Relaxed point defects in VLi3Cd28Se32 (P-42m)

Each is one defect in a periodic cell, named by the atoms that it adds and removes. Nearby atoms may have rearranged, and its site needn't be the most stable one. Unless it was free, the lattice is the bulk crystal's, which may come from another functional.

One interstitial Ag atom (AgCd28Li3Se32V, net moment 1 μB), relaxed in r2SCAN+rVV10 with the lattice free:
65
Lattice="12.124 0 0 0 12.1633 -0.0021 0 -0.0021 12.1336" pbc="T T T"
V 0.032 0.009 0.005
Li 6.073 0.009 0.005
Li 0 6.091 0.004
Li 6.06 6.091 0.004
Ag 8.998 6.091 0.004
Cd 9.079 2.979 0.094
Cd 3.118 9.033 0.117
Se 1.392 1.388 1.371
Se 7.506 1.437 1.442
Se 1.44 7.539 1.414
Se 4.608 10.729 1.405
Se 10.801 10.819 1.407
Se 4.611 4.607 1.45
Se 10.694 4.575 1.486
Se 7.585 7.697 1.548
Cd 6.069 3.042 2.944
Cd 3.038 6.091 2.909
Cd 9.047 0.082 2.998
Cd 0.128 9.092 2.996
Cd 5.959 9.222 3.042
Cd 3.096 12.098 2.989
Cd 0.002 3.025 3.052
Cd 9.117 6.098 3.069
Se 4.547 1.524 4.519
Se 1.544 4.561 4.511
Se 7.57 4.559 4.538
Se 4.53 7.59 4.53
Se 10.665 7.647 4.542
Se 1.538 10.666 4.55
Se 7.613 10.653 4.535
Se 10.613 1.51 4.552
Cd 0.016 0.008 6.072
Cd 6.072 0.008 6.072
Cd 3.061 3.06 6.061
Cd 9.095 3.073 6.068
Cd 0.043 6.09 6.071
Cd 6.064 6.09 6.071
Cd 3.061 9.12 6.08
Cd 9.095 9.107 6.073
Se 1.538 1.514 7.591
Se 7.613 1.527 7.606
Se 10.665 4.534 7.599
Se 4.53 4.59 7.611
Se 1.544 7.619 7.631
Se 7.57 7.621 7.603
Se 4.547 10.656 7.622
Se 10.613 10.67 7.589
Cd 5.959 2.958 9.099
Cd 0.128 3.088 9.145
Cd 9.117 6.082 9.072
Cd 0.002 9.155 9.089
Cd 9.047 12.099 9.143
Cd 3.096 0.082 9.152
Cd 3.038 6.089 9.232
Cd 6.069 9.138 9.197
Se 7.585 4.483 10.593
Se 10.801 1.361 10.734
Se 4.608 1.451 10.736
Se 1.44 4.641 10.727
Se 4.611 7.573 10.691
Se 10.694 7.605 10.655
Se 7.506 10.743 10.7
Se 1.392 10.793 10.77
Cd 3.118 3.147 12.024
Cd 9.079 9.201 12.048
